Relaxed structures from a DFT study of these cases:
- an O vacancy with added H near the interface of amorphous HfO2 on amorphous InGa3Zn2O8
- an O vacancy near the interface of amorphous HfO2 on amorphous InGa3Zn2O8

They can include metastable forms and reference structures, such as a clean host or a free molecule. Learned potentials proposed many of the starting structures, and made any amorphous part.

A periodic cell (Ga30HHf40In10O159Zn20, charge +3), relaxed in r2SCAN:
260
Lattice="11 0 0 0 11 0 0 0 25.96" pbc="T T T"
O 8.029 1.134 0.011
Ga 0.776 4.838 0.239
O 6.266 8.588 0.247
O 0.606 1.253 0.398
H 8.073 3.688 0.392
O 4.239 0.001 0.584
O 4.483 5.842 0.617
Ga 1.829 9.296 0.569
Zn 4.628 1.91 0.86
O 0.406 8.101 0.941
O 3.484 8.469 0.883
O 10.178 5.83 1.05
In 9.818 2.216 1.174
O 1.803 5.46 1.698
Zn 7.242 1.029 1.779
O 7.105 5.628 1.841
Zn 6.932 7.686 1.92
Ga 4.672 9.733 1.938
In 9.978 9.687 1.897
O 1.196 10.332 2.001
O 3.087 2.072 2.086
Ga 1.436 1.252 2.166
O 8.807 7.945 2.281
O 0.482 2.933 2.45
In 3.581 6.639 2.41
Ga 0.595 6.764 2.359
O 9.285 0.623 2.49
O 5.831 2.184 2.453
O 8.669 3.511 2.455
Ga 8.9 5.429 2.525
O 6.41 10.425 2.514
Zn 2.646 3.832 2.692
Zn 6.038 4.133 2.853
O 5.21 7.949 2.914
O 1.9 7.855 3.091
O 4.266 4.797 3.397
O 3.671 10.322 3.406
Zn 4.288 1.248 3.567
O 10.603 5.744 3.559
Ga 1.882 9.674 3.726
Ga 0.206 4.029 3.942
O 10.332 9.49 4.014
O 1.25 0.705 4.086
Zn 8.236 2.691 4.216
O 8.222 5.995 4.242
Ga 6.834 10.504 4.292
In 9.03 7.902 4.518
In 10.184 0.52 4.619
O 1.906 4.173 4.563
O 6.659 3.632 4.81
Ga 5.432 7.792 4.754
O 7.091 8.784 4.836
O 3.454 6.752 4.908
O 8.093 0.785 5.013
O 10.105 2.98 5.029
O 3.757 2.139 5.148
Ga 3.489 4.917 5.197
O 1.749 9.262 5.543
O 5.713 0.197 5.594
Ga 7.283 5.186 5.566
O 5.918 6.35 5.739
In 2.038 1.344 5.982
Zn 5.212 2.878 6.114
Ga 2.756 7.878 6.145
O 4.564 8.582 6.33
O 9.804 7.889 6.447
O 10.989 0.335 6.586
Zn 0.138 9.269 6.705
Ga 7.213 0.626 6.847
Ga 10.528 3.436 6.836
O 4.182 4.448 6.84
Ga 4.703 10.324 6.893
O 1.214 2.786 7.221
O 8.067 5.093 7.22
O 10.655 5.21 7.187
O 3.093 0.057 7.343
O 6.46 2.22 7.425
Zn 5.716 7.193 7.428
Ga 9.22 6.575 7.603
O 9.337 2.374 7.731
O 2.026 7.425 7.742
O 8.534 10.62 7.715
O 6.076 10.504 8.111
Ga 10.012 0.652 8.217
O 7.486 7.56 8.2
Zn 0.961 5.846 8.355
In 7.784 3.518 8.654
O 0.473 9.797 8.651
Ga 4.256 4.637 8.771
Ga 7.581 9.338 8.798
O 4.579 6.621 8.87
Ga 2.274 10.346 8.87
Zn 1.782 2.662 8.997
Zn 5.465 1.58 9.083
O 3.815 2.839 9.126
O 10.258 6.863 9.222
O 6.08 4.583 9.504
Ga 2.9 7.38 9.453
O 3.575 9.174 9.474
O 2.417 5.446 9.613
O 1.962 0.782 9.929
O 7.164 2.011 10.05
Ga 10.789 8.691 10.023
O 9.918 0.945 10.071
O 8.996 9.276 10.128
In 6.362 6.6 10.163
O 6.436 8.883 10.343
O 8.874 4.15 10.463
O 4.816 0.614 10.587
O 1.425 7.867 10.606
O 1.14 3.135 10.73
Ga 9.567 5.867 10.694
Ga 4.856 9.819 10.745
Ga 8.299 0.908 11.004
Zn 0.526 0.454 11.145
In 3.364 1.965 11.172
O 8.149 6.859 11.172
Ga 1.865 4.774 11.429
Zn 7.228 3.47 11.533
O 3.577 4.003 11.663
O 0 5.327 11.686
Ga 7.949 8.805 11.661
O 5.105 6.696 11.828
O 0.13 9.612 11.854
In 10.273 3.133 12.005
O 7.652 10.665 12.19
O 4.538 9.348 12.441
O 8.34 2.087 12.486
Ga 4.739 5.077 12.505
Ga 1.168 8.053 12.503
O 0.013 1.302 12.826
O 2.13 6.338 12.836
O 2.868 0.957 12.919
O 6.242 4.134 12.962
Zn 5.715 8.008 13.227
O 1.318 3.745 13.305
O 10.603 7.423 13.393
O 7.605 8.243 13.358
Zn 10.385 10.415 13.458
Zn 3.466 10.226 13.669
O 9.724 4.193 13.804
Hf 0.249 5.535 13.859
Hf 7.408 0.815 14.078
Hf 1.597 1.972 14.084
O 2.116 8.64 14.081
O 4.295 5.266 14.346
Zn 8.929 7.489 14.534
O 5.726 2.039 14.695
Hf 3.167 6.929 14.722
O 8.922 10.7 14.718
Hf 5.717 4.031 15.027
O 4.907 7.956 14.987
O 0.507 10.789 15.064
O 8.463 2.158 15.329
O 6.108 10.638 15.291
O 1.646 5.672 15.377
O 3.049 2.497 15.494
O 7.294 5.096 15.584
O 10.048 5.989 15.596
O 3.288 10.614 15.553
O 0.43 2.195 15.753
Hf 9.094 4.129 15.782
Hf 9.934 0.876 16.093
Hf 4.587 1.032 16.106
O 7.925 7.938 16.148
Hf 1.552 9.48 16.155
Hf 6.138 8.889 16.438
O 2.669 7.683 16.62
O 10.965 8.144 16.717
O 5.388 3.959 17.027
O 10.914 4.142 17.043
Hf 1.803 3.031 17.142
Hf 0.649 6.236 17.065
O 10.069 10.424 17.517
O 5.904 1.234 17.64
O 5.435 7.203 17.565
O 8.403 4.302 17.714
Hf 9.102 8.53 17.736
Hf 6.8 5.645 17.8
O 3.445 1.908 17.897
O 9.485 1.87 17.891
O 7.453 9.726 17.928
O 2.115 10.132 17.909
O 2.133 4.854 18.038
O 4.914 9.723 17.988
Hf 3.647 8.095 18.437
O 0.988 1.856 18.597
O 8.202 6.876 18.676
Hf 5.225 2.881 18.805
Hf 10.002 3.682 18.877
O 10.713 5.794 18.904
O 1.608 7.545 19.007
Hf 6.336 10.951 19.21
Hf 10.011 0.464 19.254
Hf 2.594 0.551 19.31
O 6.011 4.804 19.428
O 10.081 8.478 19.569
O 3.781 6.482 19.7
O 6.851 2.133 19.835
Hf 1.729 5.659 19.93
O 4.551 0.968 20.015
O 3.18 9.422 20.123
O 8.306 10.831 20.138
O 0.71 10.827 20.178
O 8.79 4.556 20.265
O 4.102 3.485 20.43
O 0.646 3.959 20.373
Hf 9.424 6.527 20.41
O 9.745 2.125 20.53
Hf 0.925 8.813 20.512
O 6.096 9.782 20.986
O 2.268 1.655 21.16
Hf 4.681 5.352 21.178
Hf 7.601 3.265 21.292
O 0.342 6.843 21.289
O 8.019 7.704 21.329
Hf 0.472 2.36 21.541
O 2.586 5.655 21.787
Hf 4.313 9.077 21.836
Hf 8.068 9.645 21.771
Hf 4.122 2.038 21.96
O 6.589 4.902 21.987
O 5.269 7.205 22.011
O 10.23 9.528 21.966
O 2.171 8.507 22.233
O 6.144 2.149 22.516
O 9.111 5.709 22.492
O 4.096 10.994 22.499
O 4.174 4.007 22.923
Hf 7.199 6.645 22.903
O 8.507 2.93 23.14
Hf 1.525 6.822 23.085
O 0.326 3.524 23.184
O 0.344 0.962 23.271
O 7.178 8.673 23.543
O 8.597 10.774 23.507
Hf 10.587 10.17 23.768
Hf 9.594 4.455 23.961
O 4.285 8.971 23.984
O 3.052 1.739 24.053
O 0.103 8.201 24.067
Hf 6.92 2.138 24.392
O 5.764 6.027 24.428
O 3.046 6.46 24.41
Hf 3.768 10.871 24.517
O 5.969 0.313 24.585
O 0.225 5.827 24.633
Hf 1.173 2.208 24.678
Hf 4.021 4.556 24.789
O 8.4 6.381 24.795
O 1.822 10.2 24.943
Hf 7.386 9.963 25.04
Hf 4.62 7.519 25.303
O 5.347 3.044 25.398
O 7.915 3.854 25.409
O 2.235 3.86 25.466
Hf 10.012 7.353 25.514
O 10.567 3.471 25.623
O 9.357 9.429 25.699
Zn 6.883 5.532 25.921

A periodic cell (Ga30HHf40In10O159Zn20, charge +3), relaxed in r2SCAN:
260
Lattice="11 0 0 0 11 0 0 0 25.96" pbc="T T T"
Ga 0.826 4.871 0.241
O 6.248 8.631 0.28
O 0.508 1.287 0.41
O 4.408 0.029 0.476
O 4.423 5.866 0.643
Ga 1.801 9.255 0.629
Zn 4.642 1.952 0.829
O 3.499 8.52 0.863
O 0.366 8.109 0.966
O 10.18 5.833 1.084
In 9.758 2.439 1.203
O 1.794 5.485 1.731
Zn 7.244 1.06 1.798
O 7.093 5.619 1.824
Zn 6.92 7.636 1.895
Ga 4.721 9.746 1.889
In 9.936 9.745 1.89
O 3.064 2.066 2.031
O 1.161 10.36 2.002
Ga 1.381 1.288 2.136
O 8.787 7.973 2.284
O 9.241 0.724 2.398
O 5.821 2.215 2.44
In 3.573 6.652 2.444
Ga 0.578 6.784 2.382
O 0.48 2.991 2.457
O 6.417 10.448 2.534
O 8.697 3.581 2.613
Ga 8.88 5.478 2.551
Zn 2.639 3.823 2.7
Zn 6.04 4.152 2.858
O 5.215 7.958 2.919
O 1.901 7.91 3.053
O 3.677 10.359 3.33
O 4.254 4.793 3.407
Zn 4.275 1.277 3.528
O 10.588 5.802 3.611
Ga 1.904 9.725 3.705
Ga 0.185 4.072 3.96
O 10.253 9.576 4.002
O 1.244 0.743 4.072
O 8.17 6.062 4.246
Zn 8.223 2.725 4.306
Ga 6.826 10.535 4.304
In 9.014 7.951 4.52
In 10.183 0.588 4.625
O 1.893 4.161 4.577
O 6.633 3.668 4.836
Ga 5.451 7.827 4.753
O 3.403 6.751 4.893
O 7.084 8.824 4.878
O 8.091 0.812 5.022
O 3.76 2.149 5.127
O 10.124 2.986 5.059
Ga 3.473 4.923 5.202
O 1.735 9.288 5.513
O 5.707 0.227 5.606
Ga 7.257 5.228 5.577
O 5.875 6.373 5.75
In 2.037 1.383 5.973
Zn 5.203 2.887 6.117
Ga 2.736 7.897 6.124
O 4.541 8.606 6.308
O 9.812 7.916 6.441
O 10.991 0.365 6.59
Zn 0.135 9.306 6.698
O 4.164 4.451 6.845
Ga 7.204 0.637 6.862
Ga 10.541 3.456 6.859
Ga 4.694 10.342 6.894
O 1.226 2.808 7.237
O 8.071 5.115 7.215
O 10.66 5.235 7.183
O 3.083 0.077 7.335
O 6.459 2.236 7.432
Zn 5.702 7.236 7.432
Ga 9.224 6.598 7.596
O 9.342 2.4 7.748
O 2.025 7.451 7.733
O 8.534 10.644 7.726
O 6.072 10.506 8.11
Ga 10.014 0.674 8.225
O 7.485 7.58 8.189
Zn 0.965 5.87 8.353
In 7.781 3.54 8.657
O 0.472 9.817 8.651
Ga 4.249 4.653 8.769
Ga 7.583 9.35 8.799
O 4.577 6.644 8.873
Ga 2.273 10.366 8.866
Zn 1.792 2.672 9.01
Zn 5.469 1.603 9.093
O 3.82 2.851 9.134
O 10.259 6.879 9.22
Ga 2.9 7.401 9.445
O 6.074 4.602 9.492
O 3.576 9.194 9.469
O 2.421 5.459 9.607
O 1.969 0.794 9.938
Ga 10.791 8.704 10.021
O 9.925 0.959 10.08
O 7.168 2.03 10.057
O 8.998 9.291 10.129
In 6.362 6.61 10.162
O 6.436 8.89 10.342
O 8.874 4.163 10.466
O 4.826 0.625 10.591
O 1.429 7.876 10.602
O 1.144 3.149 10.738
Ga 9.571 5.878 10.693
Ga 4.858 9.829 10.745
Ga 8.3 0.917 11.005
Zn 0.532 0.458 11.15
In 3.375 1.974 11.179
O 8.152 6.871 11.166
Ga 1.871 4.79 11.431
Zn 7.247 3.477 11.553
O 3.582 4.013 11.664
O 0.002 5.338 11.688
Ga 7.949 8.814 11.659
O 5.118 6.696 11.837
O 0.136 9.614 11.852
In 10.284 3.135 12.007
O 7.644 10.673 12.187
O 4.538 9.349 12.439
O 8.356 2.087 12.49
Ga 4.75 5.078 12.511
Ga 1.175 8.054 12.502
O 0.031 1.304 12.834
O 2.134 6.341 12.832
O 2.884 0.961 12.924
O 6.246 4.128 12.976
Zn 5.721 8.015 13.231
O 1.326 3.756 13.308
O 10.61 7.431 13.4
O 7.611 8.25 13.355
Zn 10.399 10.412 13.46
Zn 3.466 10.223 13.672
O 9.729 4.192 13.805
Hf 0.249 5.539 13.863
Hf 7.416 0.807 14.08
Hf 1.615 1.985 14.081
O 2.125 8.636 14.082
O 4.297 5.261 14.351
Zn 8.94 7.504 14.532
O 5.741 2.031 14.701
Hf 3.174 6.927 14.724
O 8.93 10.69 14.711
Hf 5.709 4.021 15.042
O 4.915 7.951 14.991
O 0.509 10.762 15.068
O 8.48 2.148 15.326
O 6.118 10.625 15.301
O 1.65 5.673 15.377
O 3.074 2.505 15.491
O 7.289 5.079 15.604
O 10.05 5.982 15.601
O 3.294 10.607 15.559
O 0.457 2.17 15.753
Hf 9.096 4.121 15.785
Hf 9.948 0.861 16.089
Hf 4.596 1.02 16.104
O 7.938 7.942 16.144
Hf 1.558 9.466 16.166
Hf 6.146 8.871 16.45
O 2.683 7.673 16.625
O 10.977 8.126 16.73
O 5.391 3.938 17.048
O 10.924 4.126 17.035
Hf 1.817 3.02 17.139
Hf 0.655 6.218 17.073
O 10.069 10.402 17.509
O 5.897 1.197 17.649
O 5.452 7.17 17.567
O 8.416 4.276 17.721
Hf 9.108 8.509 17.743
Hf 6.809 5.607 17.822
O 9.5 1.848 17.881
O 3.45 1.889 17.894
O 7.455 9.7 17.949
O 2.121 10.123 17.916
O 2.141 4.84 18.041
O 4.924 9.684 18.015
Hf 3.659 8.063 18.445
O 1.002 1.85 18.592
O 8.21 6.85 18.679
Hf 5.218 2.845 18.815
Hf 10.026 3.658 18.878
O 10.724 5.772 18.913
O 1.62 7.52 19.015
Hf 10.01 0.439 19.25
Hf 6.336 10.928 19.23
Hf 2.587 0.543 19.314
O 6.057 4.74 19.468
O 10.084 8.458 19.577
O 3.804 6.452 19.705
O 6.852 2.081 19.82
Hf 1.734 5.635 19.938
O 4.539 0.955 20.028
O 3.183 9.387 20.133
O 8.313 10.8 20.145
O 0.712 10.805 20.172
O 8.814 4.539 20.269
O 4.095 3.475 20.438
O 0.655 3.94 20.389
Hf 9.428 6.508 20.425
O 9.768 2.101 20.491
Hf 0.931 8.793 20.516
O 6.097 9.798 21.052
O 2.252 1.645 21.172
Hf 7.569 3.276 21.246
Hf 4.678 5.338 21.206
O 0.348 6.825 21.298
O 8.003 7.675 21.33
Hf 0.454 2.342 21.562
O 2.591 5.655 21.792
Hf 8.094 9.607 21.775
Hf 4.295 9.041 21.852
Hf 4.095 2.05 21.976
O 6.579 4.893 22.022
O 5.256 7.19 22.049
O 10.246 9.505 21.97
O 2.163 8.506 22.254
O 6.134 2.163 22.505
O 9.1 5.712 22.508
O 4.067 10.98 22.517
O 4.152 3.997 22.933
Hf 7.212 6.625 22.944
O 8.577 2.87 23
Hf 1.523 6.808 23.1
O 0.346 3.504 23.203
H 5.803 0.166 23.276
O 0.356 0.944 23.291
O 8.609 10.75 23.507
O 7.199 8.652 23.566
Hf 10.589 10.156 23.774
Hf 9.564 4.416 23.969
O 4.266 8.955 23.998
O 3.038 1.72 24.083
O 0.106 8.193 24.082
O 5.949 0.245 24.239
Hf 7.043 2.221 24.361
O 3.069 6.454 24.399
O 5.805 5.984 24.503
Hf 3.642 10.819 24.538
O 0.238 5.828 24.642
Hf 1.157 2.224 24.7
Hf 4.049 4.553 24.807
O 8.409 6.362 24.818
O 1.756 10.187 25.003
Hf 7.42 9.941 25.082
O 8.055 3.742 25.285
Hf 4.649 7.489 25.317
O 5.402 3.062 25.376
O 2.271 3.856 25.495
Hf 10.013 7.325 25.522
O 10.626 3.517 25.625
O 9.346 9.415 25.698
O 7.751 0.943 25.884
Zn 7.023 5.257 25.911

A periodic cell (Ga30HHf40In10O159Zn20, charge +3), relaxed in r2SCAN:
260
Lattice="11 0 0 0 11 0 0 0 25.96" pbc="T T T"
Ga 0.761 4.825 0.243
O 6.265 8.655 0.225
O 0.518 1.247 0.385
O 4.206 0.023 0.6
Ga 1.816 9.31 0.588
O 4.404 5.874 0.673
Zn 4.588 1.927 0.882
O 3.47 8.506 0.904
O 10.148 5.835 1.049
O 0.357 8.15 0.96
In 9.69 2.318 1.128
O 1.76 5.485 1.703
Zn 7.211 1.063 1.78
O 7.082 5.643 1.812
Zn 6.916 7.675 1.874
In 9.968 9.753 1.862
Ga 4.636 9.766 1.967
O 1.183 10.371 1.996
Ga 1.359 1.297 2.138
O 3.031 2.087 2.083
O 8.777 8.035 2.237
O 0.42 2.976 2.404
Ga 0.558 6.791 2.36
O 9.246 0.67 2.463
O 5.796 2.199 2.468
O 8.652 3.537 2.547
Ga 8.86 5.427 2.525
In 3.546 6.658 2.483
O 6.378 10.455 2.51
Zn 2.613 3.855 2.677
Zn 6.019 4.15 2.839
O 5.205 7.973 2.917
O 1.862 7.893 3.085
O 4.238 4.785 3.405
O 3.637 10.348 3.432
Zn 4.235 1.279 3.573
O 10.56 5.777 3.565
Ga 1.832 9.713 3.731
Ga 0.157 4.044 3.917
O 10.339 9.534 3.988
O 1.217 0.749 4.079
O 8.162 6.068 4.212
Zn 8.208 2.715 4.272
Ga 6.819 10.552 4.279
In 9.039 7.944 4.483
In 10.161 0.558 4.613
O 1.857 4.147 4.551
Ga 5.486 7.851 4.746
O 6.63 3.672 4.822
O 7.112 8.843 4.844
O 3.369 6.715 4.895
O 8.075 0.809 5.024
O 10.094 2.991 5.04
O 3.736 2.18 5.16
Ga 3.439 4.887 5.2
O 1.726 9.281 5.546
O 5.688 0.224 5.584
Ga 7.258 5.234 5.553
O 5.883 6.386 5.73
In 2.013 1.375 5.977
Zn 5.205 2.905 6.12
Ga 2.728 7.878 6.117
O 4.538 8.595 6.288
O 9.787 7.914 6.429
O 10.967 0.358 6.587
Zn 0.12 9.292 6.706
Ga 10.522 3.461 6.836
O 4.162 4.465 6.847
Ga 7.184 0.627 6.851
Ga 4.674 10.335 6.869
O 1.204 2.809 7.232
O 8.056 5.114 7.2
O 10.646 5.237 7.176
O 3.072 0.076 7.334
O 6.448 2.229 7.429
Zn 5.682 7.214 7.424
Ga 9.209 6.596 7.587
O 9.331 2.406 7.741
O 2.023 7.436 7.733
O 8.514 10.645 7.73
O 6.052 10.495 8.09
Ga 9.994 0.681 8.216
O 7.467 7.572 8.19
Zn 0.955 5.863 8.345
In 7.769 3.538 8.648
O 0.466 9.803 8.651
Ga 4.236 4.649 8.772
Ga 7.566 9.345 8.794
O 4.568 6.639 8.877
Ga 2.264 10.36 8.862
Zn 1.773 2.669 9.005
Zn 5.456 1.594 9.084
O 3.806 2.846 9.129
O 10.246 6.874 9.215
Ga 2.887 7.394 9.444
O 6.066 4.597 9.492
O 3.561 9.187 9.473
O 2.409 5.451 9.606
O 1.956 0.789 9.933
Ga 10.78 8.695 10.018
O 9.914 0.957 10.074
O 7.156 2.027 10.051
O 8.988 9.286 10.126
In 6.356 6.608 10.158
O 6.425 8.889 10.34
O 8.865 4.159 10.462
O 4.815 0.619 10.584
O 1.415 7.862 10.604
O 1.137 3.142 10.74
Ga 9.563 5.873 10.689
Ga 4.844 9.824 10.744
Ga 8.288 0.913 10.996
Zn 0.519 0.454 11.145
In 3.364 1.971 11.169
O 8.145 6.867 11.168
Ga 1.865 4.786 11.429
Zn 7.236 3.474 11.543
O 3.579 4.01 11.659
O 10.991 5.33 11.691
Ga 7.94 8.812 11.656
O 5.117 6.687 11.839
O 0.13 9.607 11.851
In 10.276 3.129 12.005
O 7.63 10.672 12.181
O 4.527 9.343 12.44
O 8.352 2.083 12.483
Ga 4.749 5.068 12.511
Ga 1.168 8.047 12.504
O 0.033 1.3 12.837
O 2.128 6.336 12.833
O 2.888 0.963 12.924
O 6.242 4.115 12.979
Zn 5.714 8.009 13.227
O 1.332 3.755 13.309
O 10.606 7.423 13.41
O 7.604 8.251 13.356
Zn 10.395 10.405 13.454
Zn 3.459 10.221 13.673
O 9.733 4.177 13.815
Hf 0.247 5.53 13.865
Hf 7.41 0.807 14.071
Hf 1.621 1.987 14.079
O 2.12 8.626 14.087
O 4.296 5.253 14.351
Zn 8.937 7.503 14.528
O 5.734 2.025 14.712
Hf 3.173 6.918 14.726
O 8.92 10.684 14.698
Hf 5.708 4.014 15.046
O 4.917 7.939 14.992
O 0.499 10.739 15.069
O 8.477 2.142 15.32
O 6.114 10.62 15.295
O 1.652 5.663 15.376
O 3.074 2.492 15.507
O 7.295 5.067 15.605
O 10.057 5.964 15.611
O 3.28 10.603 15.559
O 0.464 2.155 15.754
Hf 9.098 4.107 15.793
Hf 9.947 0.85 16.073
Hf 4.601 1 16.116
O 7.948 7.925 16.15
Hf 1.556 9.453 16.168
Hf 6.152 8.867 16.439
O 2.685 7.66 16.632
O 10.979 8.106 16.752
O 10.932 4.108 17.049
O 5.393 3.958 17.057
Hf 0.657 6.196 17.071
Hf 1.821 2.99 17.154
O 10.078 10.39 17.494
O 5.928 1.226 17.64
O 5.459 7.189 17.582
O 8.418 4.277 17.735
Hf 9.114 8.496 17.749
Hf 6.808 5.614 17.822
O 3.464 1.876 17.911
O 9.516 1.85 17.861
O 7.463 9.69 17.937
O 2.13 10.087 17.926
O 2.151 4.823 18.043
O 4.919 9.719 17.969
Hf 3.662 8.082 18.447
O 1.01 1.786 18.595
O 8.226 6.842 18.687
Hf 5.235 2.855 18.821
Hf 10.021 3.651 18.885
O 10.73 5.769 18.921
O 1.626 7.526 19.043
Hf 10.072 0.446 19.218
Hf 6.365 10.94 19.206
Hf 2.635 0.503 19.326
O 6.06 4.762 19.47
O 10.059 8.476 19.625
O 3.814 6.462 19.712
O 6.873 2.106 19.837
Hf 1.753 5.628 19.936
O 4.586 0.949 20.018
O 3.216 9.409 20.137
O 8.351 10.828 20.111
O 0.732 10.79 20.213
O 8.833 4.524 20.304
O 0.686 3.917 20.368
Hf 9.435 6.487 20.435
O 9.806 2.089 20.474
O 4.134 3.469 20.463
Hf 0.936 8.779 20.543
O 6.133 9.742 20.952
O 2.31 1.614 21.157
Hf 4.699 5.342 21.213
Hf 7.579 3.261 21.285
O 0.346 6.799 21.311
O 7.997 7.636 21.326
Hf 0.51 2.302 21.525
Hf 8.133 9.57 21.678
O 2.611 5.626 21.788
Hf 4.346 9.065 21.851
Hf 4.141 2.036 21.996
O 6.603 4.9 22.04
O 5.285 7.199 22.061
O 10.256 9.462 22.064
O 2.195 8.469 22.234
O 6.152 2.186 22.547
O 4.147 10.981 22.509
O 9.077 5.694 22.567
O 8.64 2.701 22.985
O 4.179 4.003 22.965
Hf 7.197 6.647 22.975
H 8.825 0.91 23.142
Hf 1.543 6.777 23.099
O 0.399 3.462 23.169
O 0.358 0.928 23.275
O 8.64 10.974 23.395
O 7.281 8.81 23.482
Hf 9.606 4.318 23.899
Hf 10.742 10.102 23.857
O 4.303 8.955 24.007
O 3.075 1.716 24.057
O 0.234 8.157 24.122
Hf 6.925 2.244 24.432
O 3.051 6.457 24.426
O 5.763 6.022 24.506
Hf 3.814 10.86 24.528
O 5.961 0.338 24.613
O 0.182 5.779 24.613
Hf 1.19 2.183 24.69
Hf 4.026 4.57 24.833
O 8.306 6.632 24.85
O 1.8 10.207 24.939
O 7.97 3.893 25.094
Hf 7.358 9.99 25.06
Hf 4.612 7.502 25.363
O 5.35 3.087 25.471
O 2.238 3.845 25.491
Hf 10.024 7.323 25.504
O 10.584 3.461 25.595
O 9.414 9.506 25.555
Zn 7.042 5.369 25.891
O 8.006 1.144 25.952
